Relaxed structures from a DFT study of Mo(NH3)Br3 adsorbed on Mo/N-terminated β-Mo2N(001)

They can include metastable forms and reference structures, such as a clean host or a free molecule. Learned potentials proposed many of the starting structures, and made any amorphous part.

A slab (Br3H3Mo73N37), relaxed in rev-vdW-DF2 with the first 72 atoms held:
116
Lattice="12.0037 0 0 -3.0009 9.0027 0 0 0 27.5" pbc="T T F"
Mo 1.511 1.5 6
Mo 7.512 1.5 6
Mo -1.49 4.501 6
Mo 4.511 4.501 6
Mo 1.51 7.502 6
Mo 7.512 7.502 6
N 0.01 0 6.094
N 6.012 0 6.094
N 3.011 3.001 6.094
N 9.013 3.001 6.094
N 0.01 6.002 6.094
N 6.012 6.002 6.094
Mo 4.511 1.5 6.189
Mo 10.513 1.5 6.189
Mo 1.511 4.501 6.189
Mo 7.512 4.501 6.189
Mo -1.49 7.502 6.189
Mo 4.511 7.502 6.189
Mo 3.011 0 7.997
Mo 9.013 0 7.997
Mo 0.01 3.001 7.997
Mo 6.012 3.001 7.997
Mo 3.011 6.002 7.997
Mo 9.013 6.002 7.997
N 1.511 1.5 8.091
N 7.512 1.5 8.091
N -1.49 4.501 8.091
N 4.511 4.501 8.091
N 1.51 7.502 8.091
N 7.512 7.502 8.091
Mo 0.01 0 8.185
Mo 6.012 0 8.185
Mo 3.011 3.001 8.185
Mo 9.013 3.001 8.185
Mo 0.01 6.002 8.185
Mo 6.012 6.002 8.185
Mo 4.511 1.5 9.993
Mo 10.513 1.5 9.993
Mo 1.511 4.501 9.993
Mo 7.512 4.501 9.993
Mo -1.49 7.502 9.993
Mo 4.511 7.502 9.993
N 3.011 0 10.088
N 9.013 0 10.088
N 0.01 3.001 10.088
N 6.012 3.001 10.088
N 3.011 6.002 10.088
N 9.013 6.002 10.088
Mo 1.511 1.5 10.182
Mo 7.512 1.5 10.182
Mo -1.49 4.501 10.182
Mo 4.511 4.501 10.182
Mo 1.51 7.502 10.182
Mo 7.512 7.502 10.182
Mo 0.01 0 11.99
Mo 6.012 0 11.99
Mo 3.011 3.001 11.99
Mo 9.013 3.001 11.99
Mo 0.01 6.002 11.99
Mo 6.012 6.002 11.99
N 4.511 1.5 12.084
N 10.513 1.5 12.084
N 1.511 4.501 12.084
N 7.512 4.501 12.084
N -1.49 7.502 12.084
N 4.511 7.502 12.084
Mo 3.011 0 12.178
Mo 9.013 0 12.178
Mo 0.01 3.001 12.178
Mo 6.012 3.001 12.178
Mo 3.011 6.002 12.178
Mo 9.013 6.002 12.178
N 11.993 0.018 14.032
Mo 1.52 1.505 14.036
N 6.018 6.007 14.044
N 3.028 8.981 14.048
N 3.025 2.988 14.073
N 9.011 3.004 14.055
Mo -1.5 4.519 14.146
Mo 4.504 4.483 14.1
N 0.002 6.009 14.064
Mo 4.521 1.502 14.25
Mo 7.525 1.492 14.156
Mo -1.487 7.504 14.237
Mo 1.505 7.502 14.151
Mo 4.567 7.549 14.248
Mo 7.515 7.523 14.171
Mo 10.476 1.45 14.253
Mo 1.516 4.48 14.25
Mo 7.52 4.51 14.261
Mo 9.005 0.007 15.984
Mo 5.989 0.055 16.035
Mo -0.004 3.01 16.011
Mo 6.027 3.001 15.968
Mo 8.975 2.99 16.047
Mo 3.021 6.011 16.026
Mo 6.02 6.007 16.039
Mo 9.009 5.993 15.985
Mo -0.048 8.96 15.976
N 1.492 1.482 16.104
Mo 0.092 5.942 16.082
Mo -2.946 8.883 16.068
N 4.593 4.473 16.218
Mo 2.893 3.137 16.285
N 10.463 4.529 16.257
N 1.521 7.537 16.264
N 7.476 7.497 16.332
N 7.518 1.488 16.354
Mo 1.787 4.254 17.954
Br -1.457 8.073 18.189
Br -0.2 2.77 18.617
Br 3.349 6.186 18.632
H 2.456 2.368 19.88
N 2.589 3.384 19.898
H 3.591 3.576 19.988
H 2.121 3.746 20.736

A slab (Br3H3Mo73N37), relaxed in rev-vdW-DF2 with the first 72 atoms held:
116
Lattice="12.0037 0 0 -3.0009 9.0027 0 0 0 27.5" pbc="T T F"
Mo 1.511 1.5 6
Mo 7.512 1.5 6
Mo -1.49 4.501 6
Mo 4.511 4.501 6
Mo 1.51 7.502 6
Mo 7.512 7.502 6
N 0.01 0 6.094
N 6.012 0 6.094
N 3.011 3.001 6.094
N 9.013 3.001 6.094
N 0.01 6.002 6.094
N 6.012 6.002 6.094
Mo 4.511 1.5 6.189
Mo 10.513 1.5 6.189
Mo 1.511 4.501 6.189
Mo 7.512 4.501 6.189
Mo -1.49 7.502 6.189
Mo 4.511 7.502 6.189
Mo 3.011 0 7.997
Mo 9.013 0 7.997
Mo 0.01 3.001 7.997
Mo 6.012 3.001 7.997
Mo 3.011 6.002 7.997
Mo 9.013 6.002 7.997
N 1.511 1.5 8.091
N 7.512 1.5 8.091
N -1.49 4.501 8.091
N 4.511 4.501 8.091
N 1.51 7.502 8.091
N 7.512 7.502 8.091
Mo 0.01 0 8.185
Mo 6.012 0 8.185
Mo 3.011 3.001 8.185
Mo 9.013 3.001 8.185
Mo 0.01 6.002 8.185
Mo 6.012 6.002 8.185
Mo 4.511 1.5 9.993
Mo 10.513 1.5 9.993
Mo 1.511 4.501 9.993
Mo 7.512 4.501 9.993
Mo -1.49 7.502 9.993
Mo 4.511 7.502 9.993
N 3.011 0 10.088
N 9.013 0 10.088
N 0.01 3.001 10.088
N 6.012 3.001 10.088
N 3.011 6.002 10.088
N 9.013 6.002 10.088
Mo 1.511 1.5 10.182
Mo 7.512 1.5 10.182
Mo -1.49 4.501 10.182
Mo 4.511 4.501 10.182
Mo 1.51 7.502 10.182
Mo 7.512 7.502 10.182
Mo 0.01 0 11.99
Mo 6.012 0 11.99
Mo 3.011 3.001 11.99
Mo 9.013 3.001 11.99
Mo 0.01 6.002 11.99
Mo 6.012 6.002 11.99
N 4.511 1.5 12.084
N 10.513 1.5 12.084
N 1.511 4.501 12.084
N 7.512 4.501 12.084
N -1.49 7.502 12.084
N 4.511 7.502 12.084
Mo 3.011 0 12.178
Mo 9.013 0 12.178
Mo 0.01 3.001 12.178
Mo 6.012 3.001 12.178
Mo 3.011 6.002 12.178
Mo 9.013 6.002 12.178
N 6.02 0.002 14.03
N 3.017 3.009 14.03
N 6.029 5.99 14.044
N 0.011 0.008 14.066
Mo 1.551 1.502 14.148
Mo 7.536 1.464 14.06
N 9.01 3.006 14.052
Mo 4.472 4.522 14.061
N 0.006 6.013 14.065
Mo 4.489 1.477 14.245
Mo -1.508 4.521 14.177
Mo 7.59 4.57 14.233
Mo -1.51 7.486 14.233
Mo 4.512 7.477 14.249
Mo 7.544 7.49 14.175
Mo 1.506 7.552 14.154
Mo 10.515 1.478 14.268
Mo 1.497 4.536 14.256
Mo -0.017 2.988 15.97
Mo 9.063 2.988 16.049
Mo 3.004 5.988 15.963
Mo 6.002 6.032 16.036
Mo 8.992 5.979 15.993
Mo 6.012 8.996 15.973
Mo 3.013 0.008 16.056
Mo 3.013 2.968 16.093
Mo -0.066 6.035 16.077
Mo -2.948 8.925 16.09
Mo 2.982 8.993 16.095
N 1.454 1.52 16.239
N 7.581 1.486 16.176
N 4.512 4.558 16.184
Mo 5.93 2.908 16.254
N -1.5 4.501 16.346
N 1.51 7.456 16.256
N 7.507 7.487 16.337
Mo 4.866 1.855 17.946
Br -1.325 7.737 18.137
Br 2.871 3.349 18.696
Br 3.348 8.855 18.7
H 6.791 2.618 19.8
N 5.777 2.759 19.811
H 5.593 3.767 19.836
H 5.412 2.35 20.677

A slab (Br3H3Mo73N37, net moment 1.3 μB), relaxed in rev-vdW-DF2 with the first 72 atoms held:
116
Lattice="12.0037 0 0 -3.0009 9.0027 0 0 0 27.5" pbc="T T F"
Mo 1.511 1.5 6
Mo 7.512 1.5 6
Mo -1.49 4.501 6
Mo 4.511 4.501 6
Mo 1.51 7.502 6
Mo 7.512 7.502 6
N 0.01 0 6.094
N 6.012 0 6.094
N 3.011 3.001 6.094
N 9.013 3.001 6.094
N 0.01 6.002 6.094
N 6.012 6.002 6.094
Mo 4.511 1.5 6.189
Mo 10.513 1.5 6.189
Mo 1.511 4.501 6.189
Mo 7.512 4.501 6.189
Mo -1.49 7.502 6.189
Mo 4.511 7.502 6.189
Mo 3.011 0 7.997
Mo 9.013 0 7.997
Mo 0.01 3.001 7.997
Mo 6.012 3.001 7.997
Mo 3.011 6.002 7.997
Mo 9.013 6.002 7.997
N 1.511 1.5 8.091
N 7.512 1.5 8.091
N -1.49 4.501 8.091
N 4.511 4.501 8.091
N 1.51 7.502 8.091
N 7.512 7.502 8.091
Mo 0.01 0 8.185
Mo 6.012 0 8.185
Mo 3.011 3.001 8.185
Mo 9.013 3.001 8.185
Mo 0.01 6.002 8.185
Mo 6.012 6.002 8.185
Mo 4.511 1.5 9.993
Mo 10.513 1.5 9.993
Mo 1.511 4.501 9.993
Mo 7.512 4.501 9.993
Mo -1.49 7.502 9.993
Mo 4.511 7.502 9.993
N 3.011 0 10.088
N 9.013 0 10.088
N 0.01 3.001 10.088
N 6.012 3.001 10.088
N 3.011 6.002 10.088
N 9.013 6.002 10.088
Mo 1.511 1.5 10.182
Mo 7.512 1.5 10.182
Mo -1.49 4.501 10.182
Mo 4.511 4.501 10.182
Mo 1.51 7.502 10.182
Mo 7.512 7.502 10.182
Mo 0.01 0 11.99
Mo 6.012 0 11.99
Mo 3.011 3.001 11.99
Mo 9.013 3.001 11.99
Mo 0.01 6.002 11.99
Mo 6.012 6.002 11.99
N 4.511 1.5 12.084
N 10.513 1.5 12.084
N 1.511 4.501 12.084
N 7.512 4.501 12.084
N -1.49 7.502 12.084
N 4.511 7.502 12.084
Mo 3.011 0 12.178
Mo 9.013 0 12.178
Mo 0.01 3.001 12.178
Mo 6.012 3.001 12.178
Mo 3.011 6.002 12.178
Mo 9.013 6.002 12.178
N 3.019 8.994 14.04
N 0.011 0 14.053
Mo 1.516 1.512 14.149
Mo 7.496 1.492 14.14
N 3.007 3.007 14.063
N 9.014 2.997 14.054
N -0.003 6.013 14.051
N 6.025 5.987 14.051
Mo 1.508 7.529 14.129
Mo 4.521 1.491 14.244
Mo -1.502 4.512 14.155
Mo 1.517 4.514 14.249
Mo 4.506 4.488 14.155
Mo 7.513 7.504 14.162
Mo 10.508 1.491 14.261
Mo 7.548 4.527 14.254
Mo -1.521 7.475 14.251
Mo 4.522 7.489 14.255
Mo 9.02 0.004 15.978
Mo 0.005 3.01 15.976
Mo 9.059 3.013 16.049
Mo 0.021 5.939 16.048
Mo 3 5.997 15.967
Mo 6.02 6.028 16.042
Mo 9.012 6.006 15.971
Mo 8.988 8.994 16.049
Mo 3.012 0.013 16.059
Mo 5.965 0.042 16.114
Mo 3.101 2.916 16.095
Mo 6.006 2.987 16.065
N 7.573 1.496 16.231
N 1.497 7.46 16.221
N 1.443 1.529 16.258
N 4.502 4.556 16.27
N -1.505 4.518 16.352
N 7.521 7.494 16.354
Mo 4.496 1.499 18.111
H 2.304 3.703 18.115
N 2.935 3.079 18.687
Br 6.241 3.284 18.702
Br 3.275 8.702 18.688
Br -0.309 8.773 18.694
H 2.292 2.538 19.281
H 3.482 3.726 19.271

A slab (Br3H3Mo73N37, net moment 0.9 μB), relaxed in rev-vdW-DF2 with the first 72 atoms held:
116
Lattice="12.0037 0 0 -3.0009 9.0027 0 0 0 27.5" pbc="T T F"
Mo 1.511 1.5 6
Mo 7.512 1.5 6
Mo -1.49 4.501 6
Mo 4.511 4.501 6
Mo 1.51 7.502 6
Mo 7.512 7.502 6
N 0.01 0 6.094
N 6.012 0 6.094
N 3.011 3.001 6.094
N 9.013 3.001 6.094
N 0.01 6.002 6.094
N 6.012 6.002 6.094
Mo 4.511 1.5 6.189
Mo 10.513 1.5 6.189
Mo 1.511 4.501 6.189
Mo 7.512 4.501 6.189
Mo -1.49 7.502 6.189
Mo 4.511 7.502 6.189
Mo 3.011 0 7.997
Mo 9.013 0 7.997
Mo 0.01 3.001 7.997
Mo 6.012 3.001 7.997
Mo 3.011 6.002 7.997
Mo 9.013 6.002 7.997
N 1.511 1.5 8.091
N 7.512 1.5 8.091
N -1.49 4.501 8.091
N 4.511 4.501 8.091
N 1.51 7.502 8.091
N 7.512 7.502 8.091
Mo 0.01 0 8.185
Mo 6.012 0 8.185
Mo 3.011 3.001 8.185
Mo 9.013 3.001 8.185
Mo 0.01 6.002 8.185
Mo 6.012 6.002 8.185
Mo 4.511 1.5 9.993
Mo 10.513 1.5 9.993
Mo 1.511 4.501 9.993
Mo 7.512 4.501 9.993
Mo -1.49 7.502 9.993
Mo 4.511 7.502 9.993
N 3.011 0 10.088
N 9.013 0 10.088
N 0.01 3.001 10.088
N 6.012 3.001 10.088
N 3.011 6.002 10.088
N 9.013 6.002 10.088
Mo 1.511 1.5 10.182
Mo 7.512 1.5 10.182
Mo -1.49 4.501 10.182
Mo 4.511 4.501 10.182
Mo 1.51 7.502 10.182
Mo 7.512 7.502 10.182
Mo 0.01 0 11.99
Mo 6.012 0 11.99
Mo 3.011 3.001 11.99
Mo 9.013 3.001 11.99
Mo 0.01 6.002 11.99
Mo 6.012 6.002 11.99
N 4.511 1.5 12.084
N 10.513 1.5 12.084
N 1.511 4.501 12.084
N 7.512 4.501 12.084
N -1.49 7.502 12.084
N 4.511 7.502 12.084
Mo 3.011 0 12.178
Mo 9.013 0 12.178
Mo 0.01 3.001 12.178
Mo 6.012 3.001 12.178
Mo 3.011 6.002 12.178
Mo 9.013 6.002 12.178
N 6.01 0.006 14.037
Mo 7.538 1.469 13.978
N 3.011 3 14.043
N 8.997 2.999 14.032
Mo 4.484 4.545 14.045
N 6.01 5.998 14.032
N 0.006 -0.001 14.071
N 0.004 6.005 14.076
Mo 4.456 1.437 14.238
Mo 1.521 1.497 14.17
Mo 10.479 4.485 14.181
Mo 1.521 7.54 14.185
Mo 7.508 7.465 14.179
Mo 10.497 1.502 14.27
Mo 1.52 4.522 14.257
Mo 7.57 4.554 14.263
Mo -1.491 7.503 14.271
Mo 4.515 7.504 14.287
Mo 9.019 -0.001 15.946
Mo 2.982 0 15.987
Mo 0.033 3.014 15.969
Mo 2.983 2.977 16.037
Mo 2.983 5.982 15.977
Mo 9.042 6.03 15.989
Mo 0.005 0.038 16.06
N 7.567 1.446 16.05
Mo 9.046 3.067 16.101
Mo 0.041 5.995 16.064
Mo 6.054 5.997 16.105
Mo 2.96 8.989 16.107
Mo 6.012 2.994 16.225
N 4.451 4.548 16.155
N -1.446 4.529 16.331
N 1.475 7.508 16.349
N 7.547 7.511 16.32
N 1.502 1.503 16.364
Mo 6.268 3.029 18.432
Br 8.85 2.92 18.743
H 3.627 3.825 18.724
Br 6.105 0.416 18.773
Br 6.19 5.628 18.766
H 3.709 2.224 19.172
N 4.193 3.128 19.237
H 4.191 3.417 20.224
